Relaxed structures from a DFT study of an adlayer of Cp on Rh(211)

They can include metastable forms and reference structures, such as a clean host or a free molecule. Learned potentials proposed many of the starting structures, and made any amorphous part.

A slab (C40H40Rh120), relaxed in rev-vdW-DF2 with the first 60 atoms held:
200
Lattice="13.4753 0 0 -2.6951 13.2031 0 0 0 27.5" pbc="T T F"
Rh 6.738 0 6
Rh -0.27 1.32 6
Rh 6.199 2.641 6
Rh -0.808 3.961 6
Rh 5.66 5.281 6
Rh -1.347 6.601 6
Rh 5.121 7.922 6
Rh -1.887 9.242 6
Rh 4.582 10.562 6
Rh -2.426 11.883 6
Rh 2.156 0.44 6.778
Rh 8.624 1.76 6.778
Rh 1.617 3.081 6.778
Rh 8.085 4.401 6.778
Rh 1.078 5.721 6.778
Rh 7.546 7.042 6.778
Rh 0.539 8.362 6.778
Rh 7.007 9.682 6.778
Rh 0 11.002 6.778
Rh 6.468 12.323 6.778
Rh 11.05 0.88 7.556
Rh 4.043 2.2 7.556
Rh 10.511 3.521 7.556
Rh 3.504 4.841 7.556
Rh 9.972 6.161 7.556
Rh 2.965 7.482 7.556
Rh 9.433 8.802 7.556
Rh 2.426 10.122 7.556
Rh 8.894 11.443 7.556
Rh 1.887 12.763 7.556
Rh 0 0 8.334
Rh 6.468 1.32 8.334
Rh -0.539 2.641 8.334
Rh 5.929 3.961 8.334
Rh -1.078 5.281 8.334
Rh 5.39 6.601 8.334
Rh -1.617 7.922 8.334
Rh 4.851 9.242 8.334
Rh -2.156 10.562 8.334
Rh 4.312 11.883 8.334
Rh 8.894 0.44 9.112
Rh 1.887 1.76 9.112
Rh 8.355 3.081 9.112
Rh 1.347 4.401 9.112
Rh 7.816 5.721 9.112
Rh 0.808 7.042 9.112
Rh 7.277 8.362 9.112
Rh 0.27 9.682 9.112
Rh 6.738 11.002 9.112
Rh -0.269 12.323 9.112
Rh 4.312 0.88 9.89
Rh 10.78 2.2 9.89
Rh 3.773 3.521 9.89
Rh 10.241 4.841 9.89
Rh 3.234 6.161 9.89
Rh 9.702 7.482 9.89
Rh 2.695 8.802 9.89
Rh 9.163 10.122 9.89
Rh 2.156 11.443 9.89
Rh 8.624 12.763 9.89
Rh 6.726 0.014 10.646
Rh 13.199 1.316 10.638
Rh 12.664 3.96 10.631
Rh 5.637 5.274 10.64
Rh 5.115 7.925 10.622
Rh 4.575 10.562 10.621
Rh 11.031 11.878 10.647
Rh 6.183 2.63 10.662
Rh 12.112 6.612 10.651
Rh 11.57 9.23 10.663
Rh 2.138 0.437 11.406
Rh 8.604 1.767 11.411
Rh 1.605 3.074 11.415
Rh 8.068 4.399 11.409
Rh 1.056 5.737 11.424
Rh 7.536 7.039 11.391
Rh 0.524 8.369 11.411
Rh 6.987 9.665 11.414
Rh -0.018 10.991 11.413
Rh 6.44 12.325 11.395
Rh 11.047 0.882 12.225
Rh 10.514 3.502 12.232
Rh 3.497 4.844 12.221
Rh 9.996 6.136 12.219
Rh 2.977 7.481 12.209
Rh 2.416 10.13 12.217
Rh 8.895 11.438 12.213
Rh 1.888 12.778 12.214
Rh 4.02 2.207 12.258
Rh 9.414 8.792 12.255
Rh 5.379 6.614 12.949
Rh 4.313 11.888 12.932
Rh 13.438 0 12.986
Rh 12.916 2.624 12.971
Rh 5.9 3.981 12.956
Rh -1.058 5.276 12.95
Rh 4.835 9.231 12.975
Rh 11.302 10.572 12.953
Rh 11.843 7.895 13.115
Rh 6.431 1.317 13.163
Rh 6.691 10.989 13.649
Rh 8.872 0.417 13.712
Rh 8.318 3.155 13.747
Rh 1.313 4.394 13.669
Rh 7.812 5.709 13.656
Rh -0.263 12.305 13.673
Rh 1.826 1.771 13.792
Rh 0.825 7.037 13.773
Rh 7.225 8.386 13.773
Rh 0.231 9.732 13.787
Rh 10.436 4.835 14.543
Rh 3.26 6.169 14.513
Rh 2.714 8.839 14.483
Rh 9.123 10.137 14.5
Rh 2.314 11.48 14.514
Rh 8.527 12.72 14.489
Rh 4.155 0.845 14.647
Rh 10.682 2.152 14.58
Rh 3.725 3.579 14.563
Rh 9.576 7.407 14.583
C -1.498 7.892 15.235
C 6.757 1.441 15.266
H -0.561 4.306 15.316
H 4.811 11.304 15.327
H 13.312 0.252 15.378
C 0.922 0.387 15.442
H 5.711 7.437 15.408
C -1.149 9.302 15.444
C 7.068 2.862 15.48
H 7.403 5.57 15.469
C 8.02 0.711 15.596
H 6.296 3.619 15.558
C -0.26 7.129 15.574
H -1.951 10.025 15.562
C 7.753 6.632 15.725
C -0.878 12.464 15.66
H 5.821 1.067 15.773
C 6.695 7.644 15.845
H 11.059 7.571 15.822
C 1.56 1.586 15.884
C 12.027 4.029 15.904
C 0.188 9.415 15.931
C 3.934 10.94 15.878
C 8.392 3.007 15.97
H -0.285 6.126 15.989
C 0.739 8.075 15.994
H 4.687 8.879 16.02
H -1.288 11.519 15.986
C 9.011 1.696 16.06
H 5.279 12.959 16.121
H 12.613 1.89 16.214
H 0.991 2.447 16.22
C 3.838 9.524 16.23
H 7.148 10.391 16.28
C 8.121 10.872 16.35
C 0.324 13.003 16.291
C 2.89 1.209 16.412
C 11.871 2.663 16.398
H 8.78 3.884 16.486
C 2.934 4.137 16.544
C 2.659 5.567 16.504
H 0.613 10.248 16.487
H 1.562 7.819 16.648
C 8.255 12.3 16.62
C 4.349 3.969 16.731
C 3.917 6.243 16.671
C 11.294 4.885 16.786
C 4.933 5.257 16.791
H 1.683 5.948 16.79
C 9.337 10.233 16.759
C 3.17 11.673 16.83
H 9.629 1.447 16.913
H 2.183 3.462 16.925
H 11.414 5.96 16.871
C 8.544 6.721 16.927
H 4.063 7.277 16.949
H 9.451 9.169 16.948
H 0.977 12.397 16.908
H 7.375 12.883 16.881
H 4.859 3.062 17.046
H 5.984 5.464 16.971
H 3.184 12.75 16.967
C 6.846 8.241 17.133
H 3.409 1.777 17.179
H 9.327 6.028 17.206
C 9.51 12.456 17.333
C 10.157 11.241 17.388
C 3.101 9.475 17.475
H 6.181 8.981 17.575
H 12.581 0.188 17.746
C 11.197 2.771 17.672
C 7.954 7.686 17.773
C 2.672 10.747 17.804
C 10.811 4.076 17.876
H 11.125 11.055 17.851
H 2.899 8.584 18.067
H 11.005 1.944 18.357
H 10.254 4.448 18.736
H 2.067 11.009 18.673
H 8.312 7.956 18.766

A slab (C45H45Rh120), relaxed in rev-vdW-DF2 with the first 60 atoms held:
210
Lattice="13.4753 0 0 -2.6951 13.2031 0 0 0 27.5" pbc="T T F"
Rh 6.738 0 6
Rh -0.27 1.32 6
Rh 6.199 2.641 6
Rh -0.808 3.961 6
Rh 5.66 5.281 6
Rh -1.347 6.601 6
Rh 5.121 7.922 6
Rh -1.887 9.242 6
Rh 4.582 10.562 6
Rh -2.426 11.883 6
Rh 2.156 0.44 6.778
Rh 8.624 1.76 6.778
Rh 1.617 3.081 6.778
Rh 8.085 4.401 6.778
Rh 1.078 5.721 6.778
Rh 7.546 7.042 6.778
Rh 0.539 8.362 6.778
Rh 7.007 9.682 6.778
Rh 0 11.002 6.778
Rh 6.468 12.323 6.778
Rh 11.05 0.88 7.556
Rh 4.043 2.2 7.556
Rh 10.511 3.521 7.556
Rh 3.504 4.841 7.556
Rh 9.972 6.161 7.556
Rh 2.965 7.482 7.556
Rh 9.433 8.802 7.556
Rh 2.426 10.122 7.556
Rh 8.894 11.443 7.556
Rh 1.887 12.763 7.556
Rh 0 0 8.334
Rh 6.468 1.32 8.334
Rh -0.539 2.641 8.334
Rh 5.929 3.961 8.334
Rh -1.078 5.281 8.334
Rh 5.39 6.601 8.334
Rh -1.617 7.922 8.334
Rh 4.851 9.242 8.334
Rh -2.156 10.562 8.334
Rh 4.312 11.883 8.334
Rh 8.894 0.44 9.112
Rh 1.887 1.76 9.112
Rh 8.355 3.081 9.112
Rh 1.347 4.401 9.112
Rh 7.816 5.721 9.112
Rh 0.808 7.042 9.112
Rh 7.277 8.362 9.112
Rh 0.27 9.682 9.112
Rh 6.738 11.002 9.112
Rh -0.269 12.323 9.112
Rh 4.312 0.88 9.89
Rh 10.78 2.2 9.89
Rh 3.773 3.521 9.89
Rh 10.241 4.841 9.89
Rh 3.234 6.161 9.89
Rh 9.702 7.482 9.89
Rh 2.695 8.802 9.89
Rh 9.163 10.122 9.89
Rh 2.156 11.443 9.89
Rh 8.624 12.763 9.89
Rh 13.199 1.322 10.636
Rh 6.194 2.636 10.621
Rh 12.655 3.957 10.64
Rh 5.65 5.288 10.635
Rh 12.118 6.6 10.644
Rh 5.105 7.927 10.637
Rh 11.578 9.236 10.647
Rh 4.573 10.565 10.647
Rh 11.047 11.885 10.622
Rh 4.035 13.194 10.64
Rh 2.136 0.445 11.433
Rh 8.609 1.741 11.413
Rh 1.595 3.081 11.408
Rh 8.059 4.39 11.399
Rh 1.064 5.709 11.417
Rh 7.531 7.048 11.402
Rh 0.514 8.371 11.423
Rh -0.013 11.002 11.417
Rh 6.448 12.315 11.416
Rh 6.99 9.681 11.45
Rh 11.038 0.865 12.225
Rh 4.046 2.221 12.22
Rh 10.511 3.523 12.178
Rh 3.48 4.848 12.242
Rh 9.969 6.166 12.233
Rh 2.961 7.486 12.221
Rh 2.414 10.099 12.228
Rh 8.881 11.438 12.224
Rh 1.871 12.786 12.199
Rh 9.429 8.795 12.252
Rh 11.302 10.551 12.944
Rh 10.755 13.195 12.933
Rh 6.458 1.344 12.953
Rh 12.917 2.622 13.024
Rh 5.913 3.971 12.966
Rh -1.084 5.309 12.963
Rh 5.375 6.595 12.961
Rh 11.812 7.894 13.01
Rh 4.837 9.24 12.953
Rh 4.284 11.888 13.027
Rh 8.341 3.082 13.662
Rh 7.796 5.702 13.67
Rh 0.781 7.04 13.67
Rh 8.864 0.442 13.808
Rh 1.878 1.766 13.774
Rh 7.285 8.373 13.787
Rh 0.219 9.653 13.814
Rh -0.309 12.351 13.756
Rh 1.295 4.412 13.851
Rh 6.709 10.998 13.852
Rh 10.216 4.833 14.417
Rh 4.331 0.926 14.489
Rh 3.858 3.565 14.498
Rh 3.186 6.17 14.509
Rh 2.717 8.771 14.504
Rh 9.198 10.145 14.499
Rh 2.049 11.433 14.53
Rh 8.715 12.759 14.484
Rh 10.626 2.241 14.573
Rh 9.649 7.364 14.86
C 12.884 2.485 15.112
C 4.203 11.956 15.134
H 5.19 7.253 15.297
C 7.528 0.061 15.44
C 0.547 1.591 15.416
C -0.14 3.848 15.443
C 6.278 7.228 15.392
C 5.227 10.941 15.447
H 6.277 2.576 15.518
H -1.86 9.405 15.519
C -1.061 10.134 15.5
C -1.331 11.571 15.472
H -2.348 11.946 15.504
C 7.026 5.984 15.593
H -0.476 7.143 15.621
H 0.375 0.566 15.712
H 6.979 0.948 15.706
H 12.005 2.07 15.73
H -0.826 4.659 15.678
H 4.923 9.923 15.673
H 6.509 5.055 15.823
H 3.271 11.775 15.801
C 1.632 2.384 15.88
C 1.205 3.785 15.91
C 7.046 8.319 15.913
C 6.392 11.595 15.934
C 6.151 13.041 15.92
C 0.246 9.934 16.02
C -0.179 12.245 15.97
C 5.338 2.445 16.054
H 7.844 3.582 16.163
H 10.442 4.411 16.309
C 8.252 6.349 16.294
H 6.603 9.224 16.308
C 0.856 11.252 16.279
H 2.501 0.023 16.433
C 10.074 3.334 16.424
H 1.289 7.299 16.412
C 2.361 7.46 16.44
H 2.433 2.011 16.506
C -1.062 6.876 16.508
C 8.274 7.769 16.48
H 0.533 9.028 16.541
H 9.356 0.55 16.567
H 1.633 4.511 16.59
H 4.987 4.585 16.614
H 10.833 8.349 16.568
H 7.087 11.149 16.635
C 4.921 1.246 16.748
C 8.652 3.154 16.748
C 4.653 3.555 16.67
C 11.017 7.27 16.664
H 8.541 10.182 16.655
H 8.249 12.884 16.731
H 5.468 0.308 16.781
C 3.278 6.402 16.795
C 2.989 8.707 16.806
C 9.344 10.897 16.845
C 9.196 12.35 16.802
H 8.798 5.641 16.907
H 2.973 5.387 17.015
H 2.464 9.635 17.005
H 1.486 11.404 17.163
H 8.791 8.267 17.297
C 4.38 7.012 17.495
C 4.211 8.381 17.49
C 10.785 2.692 17.553
C -0.659 6.16 17.607
H 11.86 2.742 17.711
C 10.412 10.611 17.727
C 10.191 12.883 17.67
C 4.072 1.657 17.826
C 3.922 3.036 17.788
H 0.327 5.736 17.789
H 13.012 0.734 17.909
C 8.532 2.411 17.893
H 5.214 6.474 17.945
H 4.882 9.109 17.945
C 10.629 6.715 17.976
H 10.768 9.625 18.017
C 10.925 11.827 18.222
H 7.598 2.082 18.349
C 9.862 2.129 18.395
H 3.33 3.628 18.487
C 11.701 6.062 18.52
H 9.678 6.854 18.484
H 3.621 0.986 18.559
H -1.728 11.921 18.931
H 10.086 1.573 19.305
H 11.723 5.568 19.49

A slab (C45H45Rh120), relaxed in rev-vdW-DF2 with the first 60 atoms held:
210
Lattice="13.4753 0 0 -2.6951 13.2031 0 0 0 27.5" pbc="T T F"
Rh 6.738 0 6
Rh -0.27 1.32 6
Rh 6.199 2.641 6
Rh -0.808 3.961 6
Rh 5.66 5.281 6
Rh -1.347 6.601 6
Rh 5.121 7.922 6
Rh -1.887 9.242 6
Rh 4.582 10.562 6
Rh -2.426 11.883 6
Rh 2.156 0.44 6.778
Rh 8.624 1.76 6.778
Rh 1.617 3.081 6.778
Rh 8.085 4.401 6.778
Rh 1.078 5.721 6.778
Rh 7.546 7.042 6.778
Rh 0.539 8.362 6.778
Rh 7.007 9.682 6.778
Rh 0 11.002 6.778
Rh 6.468 12.323 6.778
Rh 11.05 0.88 7.556
Rh 4.043 2.2 7.556
Rh 10.511 3.521 7.556
Rh 3.504 4.841 7.556
Rh 9.972 6.161 7.556
Rh 2.965 7.482 7.556
Rh 9.433 8.802 7.556
Rh 2.426 10.122 7.556
Rh 8.894 11.443 7.556
Rh 1.887 12.763 7.556
Rh 0 0 8.334
Rh 6.468 1.32 8.334
Rh -0.539 2.641 8.334
Rh 5.929 3.961 8.334
Rh -1.078 5.281 8.334
Rh 5.39 6.601 8.334
Rh -1.617 7.922 8.334
Rh 4.851 9.242 8.334
Rh -2.156 10.562 8.334
Rh 4.312 11.883 8.334
Rh 8.894 0.44 9.112
Rh 1.887 1.76 9.112
Rh 8.355 3.081 9.112
Rh 1.347 4.401 9.112
Rh 7.816 5.721 9.112
Rh 0.808 7.042 9.112
Rh 7.277 8.362 9.112
Rh 0.27 9.682 9.112
Rh 6.738 11.002 9.112
Rh -0.269 12.323 9.112
Rh 4.312 0.88 9.89
Rh 10.78 2.2 9.89
Rh 3.773 3.521 9.89
Rh 10.241 4.841 9.89
Rh 3.234 6.161 9.89
Rh 9.702 7.482 9.89
Rh 2.695 8.802 9.89
Rh 9.163 10.122 9.89
Rh 2.156 11.443 9.89
Rh 8.624 12.763 9.89
Rh 13.199 1.322 10.636
Rh 6.194 2.637 10.621
Rh 12.655 3.957 10.64
Rh 5.65 5.288 10.635
Rh 12.118 6.6 10.644
Rh 5.105 7.927 10.637
Rh 11.578 9.236 10.647
Rh 4.573 10.565 10.647
Rh 11.047 11.885 10.622
Rh 4.035 13.194 10.64
Rh 2.136 0.445 11.433
Rh 8.609 1.741 11.414
Rh 1.594 3.082 11.409
Rh 8.059 4.39 11.399
Rh 1.064 5.709 11.417
Rh 7.531 7.048 11.402
Rh 0.514 8.37 11.423
Rh 6.989 9.681 11.45
Rh -0.013 11.003 11.417
Rh 6.448 12.315 11.415
Rh 11.038 0.865 12.225
Rh 4.046 2.221 12.221
Rh 10.511 3.523 12.178
Rh 3.479 4.848 12.242
Rh 9.969 6.166 12.234
Rh 2.961 7.486 12.222
Rh 2.414 10.099 12.227
Rh 8.881 11.438 12.224
Rh 1.871 12.786 12.199
Rh 9.429 8.795 12.251
Rh 11.302 10.551 12.944
Rh 10.755 13.195 12.933
Rh 6.458 1.345 12.953
Rh 12.916 2.623 13.027
Rh 5.913 3.972 12.966
Rh -1.084 5.309 12.964
Rh 5.375 6.596 12.96
Rh 11.812 7.894 13.01
Rh 4.837 9.241 12.953
Rh 4.284 11.888 13.027
Rh 8.34 3.083 13.662
Rh 7.795 5.704 13.671
Rh 0.781 7.04 13.67
Rh 8.863 0.442 13.807
Rh 1.878 1.766 13.774
Rh 7.285 8.375 13.787
Rh 0.219 9.653 13.814
Rh -0.309 12.35 13.756
Rh 1.295 4.412 13.851
Rh 6.709 10.998 13.851
Rh 10.216 4.834 14.417
Rh 4.331 0.925 14.489
Rh 3.857 3.564 14.498
Rh 3.186 6.17 14.51
Rh 2.718 8.771 14.502
Rh 9.198 10.146 14.498
Rh 2.049 11.433 14.53
Rh 8.715 12.76 14.484
Rh 10.625 2.241 14.572
Rh 9.65 7.365 14.86
C 12.884 2.486 15.116
C 4.205 11.954 15.134
H 5.19 7.267 15.297
C 7.529 0.059 15.441
C 0.546 1.592 15.417
C -0.138 3.849 15.445
C 6.278 7.239 15.392
C 5.229 10.94 15.446
H 6.276 2.564 15.519
H -1.863 9.405 15.517
C -1.063 10.132 15.499
C -1.33 11.569 15.472
H -2.347 11.946 15.505
C 7.023 5.992 15.592
H -0.477 7.142 15.624
H 0.375 0.566 15.713
H 6.98 0.945 15.709
H 12.003 2.077 15.735
H -0.824 4.66 15.68
H 4.927 9.921 15.672
H 6.501 5.066 15.822
H 3.273 11.77 15.8
C 1.633 2.383 15.88
C 1.208 3.785 15.91
C 7.05 8.327 15.914
C 6.395 11.594 15.933
C 6.152 13.04 15.919
C 0.244 9.929 16.018
C -0.177 12.241 15.971
C 5.337 2.434 16.055
H 7.831 3.599 16.136
H 10.434 4.405 16.309
C 8.249 6.353 16.293
H 6.61 9.233 16.311
C 0.857 11.245 16.278
H 2.505 0.019 16.434
C 10.057 3.33 16.418
H 1.291 7.282 16.412
C 2.363 7.445 16.44
H 2.433 2.009 16.506
C -1.063 6.874 16.51
C 8.275 7.773 16.481
H 0.53 9.021 16.537
H 9.357 0.549 16.566
H 1.638 4.51 16.589
H 4.993 4.575 16.614
H 10.836 8.351 16.576
H 7.092 11.15 16.633
C 8.63 3.162 16.728
C 4.654 3.546 16.67
C 11.017 7.271 16.667
H 8.548 10.185 16.657
H 8.25 12.887 16.733
H 5.465 0.298 16.784
C 4.92 1.237 16.752
C 3.285 6.395 16.8
C 2.987 8.699 16.799
C 9.198 12.354 16.805
H 8.794 5.643 16.906
C 9.348 10.902 16.851
H 2.987 5.378 17.021
H 2.456 9.622 17.001
H 1.488 11.396 17.162
H 8.793 8.27 17.298
C 4.385 7.012 17.496
C 4.21 8.38 17.485
C 10.75 2.682 17.554
C -0.663 6.153 17.607
H 11.824 2.721 17.722
C 10.417 10.619 17.732
C 10.194 12.89 17.671
C 4.072 1.65 17.83
C 3.924 3.03 17.79
H 0.322 5.726 17.788
H 13.014 0.742 17.908
C 8.492 2.42 17.872
H 5.222 6.479 17.948
H 4.878 9.113 17.937
C 10.627 6.713 17.977
H 10.775 9.633 18.023
C 10.929 11.836 18.225
H 7.55 2.1 18.318
C 9.813 2.127 18.387
H 3.334 3.624 18.489
C 11.697 6.055 18.518
H 9.676 6.852 18.484
H 3.621 0.982 18.564
H -1.724 11.933 18.934
H 10.024 1.569 19.3
H 11.717 5.558 19.487

A slab (C45H45Rh120), relaxed in rev-vdW-DF2 with the first 60 atoms held:
210
Lattice="13.4753 0 0 -2.6951 13.2031 0 0 0 27.5" pbc="T T F"
Rh 6.738 0 6
Rh -0.27 1.32 6
Rh 6.199 2.641 6
Rh -0.808 3.961 6
Rh 5.66 5.281 6
Rh -1.347 6.601 6
Rh 5.121 7.922 6
Rh -1.887 9.242 6
Rh 4.582 10.562 6
Rh -2.426 11.883 6
Rh 2.156 0.44 6.778
Rh 8.624 1.76 6.778
Rh 1.617 3.081 6.778
Rh 8.085 4.401 6.778
Rh 1.078 5.721 6.778
Rh 7.546 7.042 6.778
Rh 0.539 8.362 6.778
Rh 7.007 9.682 6.778
Rh 0 11.002 6.778
Rh 6.468 12.323 6.778
Rh 11.05 0.88 7.556
Rh 4.043 2.2 7.556
Rh 10.511 3.521 7.556
Rh 3.504 4.841 7.556
Rh 9.972 6.161 7.556
Rh 2.965 7.482 7.556
Rh 9.433 8.802 7.556
Rh 2.426 10.122 7.556
Rh 8.894 11.443 7.556
Rh 1.887 12.763 7.556
Rh 0 0 8.334
Rh 6.468 1.32 8.334
Rh -0.539 2.641 8.334
Rh 5.929 3.961 8.334
Rh -1.078 5.281 8.334
Rh 5.39 6.601 8.334
Rh -1.617 7.922 8.334
Rh 4.851 9.242 8.334
Rh -2.156 10.562 8.334
Rh 4.312 11.883 8.334
Rh 8.894 0.44 9.112
Rh 1.887 1.76 9.112
Rh 8.355 3.081 9.112
Rh 1.347 4.401 9.112
Rh 7.816 5.721 9.112
Rh 0.808 7.042 9.112
Rh 7.277 8.362 9.112
Rh 0.27 9.682 9.112
Rh 6.738 11.002 9.112
Rh -0.269 12.323 9.112
Rh 4.312 0.88 9.89
Rh 10.78 2.2 9.89
Rh 3.773 3.521 9.89
Rh 10.241 4.841 9.89
Rh 3.234 6.161 9.89
Rh 9.702 7.482 9.89
Rh 2.695 8.802 9.89
Rh 9.163 10.122 9.89
Rh 2.156 11.443 9.89
Rh 8.624 12.763 9.89
Rh 13.193 1.321 10.643
Rh 6.192 2.64 10.616
Rh 12.655 3.957 10.642
Rh 5.649 5.289 10.636
Rh 12.117 6.601 10.647
Rh 5.104 7.921 10.634
Rh 4.575 10.564 10.639
Rh 11.042 11.882 10.629
Rh 4.036 13.196 10.632
Rh 11.576 9.236 10.653
Rh 2.137 0.443 11.437
Rh 8.605 1.748 11.397
Rh 1.594 3.079 11.411
Rh 8.06 4.391 11.397
Rh 1.063 5.708 11.417
Rh 7.532 7.048 11.402
Rh 0.518 8.372 11.426
Rh 6.991 9.671 11.432
Rh -0.014 11.004 11.422
Rh 6.449 12.314 11.432
Rh 11.029 0.878 12.226
Rh 4.044 2.22 12.22
Rh 10.516 3.522 12.183
Rh 3.477 4.849 12.241
Rh 9.971 6.167 12.239
Rh 2.96 7.484 12.22
Rh 2.423 10.104 12.227
Rh 8.878 11.438 12.227
Rh 1.876 12.785 12.198
Rh 9.434 8.793 12.258
Rh 6.462 1.34 12.944
Rh 4.843 9.244 12.948
Rh 10.761 13.192 12.935
Rh 12.917 2.618 13.03
Rh 5.912 3.971 12.96
Rh -1.082 5.309 12.967
Rh 5.373 6.594 12.967
Rh 11.822 7.899 13.015
Rh 11.299 10.551 12.955
Rh 4.302 11.902 13.038
Rh 8.335 3.072 13.654
Rh 7.8 5.698 13.665
Rh 0.784 7.039 13.671
Rh 8.864 0.452 13.771
Rh 1.883 1.76 13.781
Rh 7.277 8.373 13.781
Rh 0.233 9.659 13.821
Rh 6.688 10.977 13.803
Rh -0.298 12.348 13.773
Rh 1.299 4.406 13.853
Rh 10.206 4.825 14.419
Rh 4.375 0.925 14.496
Rh 3.855 3.558 14.496
Rh 3.179 6.167 14.517
Rh 2.752 8.777 14.499
Rh 9.159 10.166 14.508
Rh 2.089 11.439 14.491
Rh 8.627 12.757 14.458
Rh 10.602 2.226 14.606
Rh 9.657 7.368 14.855
C 12.88 2.467 15.114
C 4.513 12.044 15.08
H 5.2 7.152 15.293
C 0.543 1.575 15.42
C -0.142 3.833 15.439
C 6.29 7.159 15.386
H 6.343 2.559 15.458
H -1.823 9.41 15.548
C -1.025 10.139 15.528
C -1.297 11.574 15.511
C 7.813 0.082 15.65
C 7.073 5.943 15.605
H -0.481 7.091 15.617
H 4.943 9.944 15.603
C 5.351 10.955 15.624
H -2.316 11.946 15.551
H 3.428 11.942 15.564
H 0.373 0.549 15.715
H 7.267 1.013 15.725
H 12 2.062 15.739
H -0.828 4.643 15.672
H 6.589 5 15.845
C 1.628 2.368 15.887
C 1.202 3.771 15.909
C 7.024 8.278 15.893
C 5.412 2.414 16.006
C 0.291 9.937 16.027
C -0.134 12.245 15.991
H 7.873 3.502 16.278
H 10.454 4.442 16.263
C 8.287 6.354 16.303
H 6.553 9.176 16.265
C 0.911 11.252 16.272
H 2.561 0.027 16.446
C 10.125 3.347 16.433
H 1.303 7.248 16.408
C 2.377 7.399 16.438
H 2.429 2 16.517
C -1.07 6.859 16.512
C 8.267 7.776 16.467
H 10.86 8.379 16.549
H 0.585 9.025 16.533
H 8.072 12.927 16.495
C 4.698 3.515 16.61
H 1.625 4.499 16.591
H 5.028 4.549 16.57
H 8.227 10.304 16.57
C 9.024 12.384 16.645
H 5.614 0.297 16.745
C 5.028 1.212 16.706
C 11.022 7.299 16.669
C 9.12 10.923 16.683
C 3.289 6.349 16.816
C 3.012 8.656 16.778
C 6.023 11.493 16.782
C 5.908 12.864 16.779
C 8.727 3.202 16.877
H 8.846 5.67 16.933
H 2.992 5.331 17.035
H 2.492 9.586 16.978
H 1.586 11.408 17.121
H 8.772 8.313 17.265
H 9.028 0.345 17.511
C 4.393 6.966 17.504
C 4.23 8.334 17.472
H 6.557 10.922 17.54
C 10.915 2.876 17.604
C -0.683 6.153 17.623
C 10.13 10.611 17.643
C 9.97 12.889 17.571
H 11.999 2.948 17.683
C 3.982 2.981 17.738
H 12.807 0.736 17.818
C 4.168 1.609 17.786
H 0.289 5.7 17.806
H 4.899 9.069 17.916
H 5.225 6.431 17.964
C 10.627 6.787 17.995
H 10.44 9.618 17.963
C 8.693 2.663 18.131
C 10.642 11.806 18.167
H 3.377 3.562 18.435
H 3.739 0.933 18.526
C 11.681 6.113 18.546
H 9.682 6.962 18.503
C 10.057 2.463 18.583
H 7.794 2.413 18.696
H -2.052 11.88 18.922
H 11.694 5.638 19.526
H 10.345 2.064 19.556
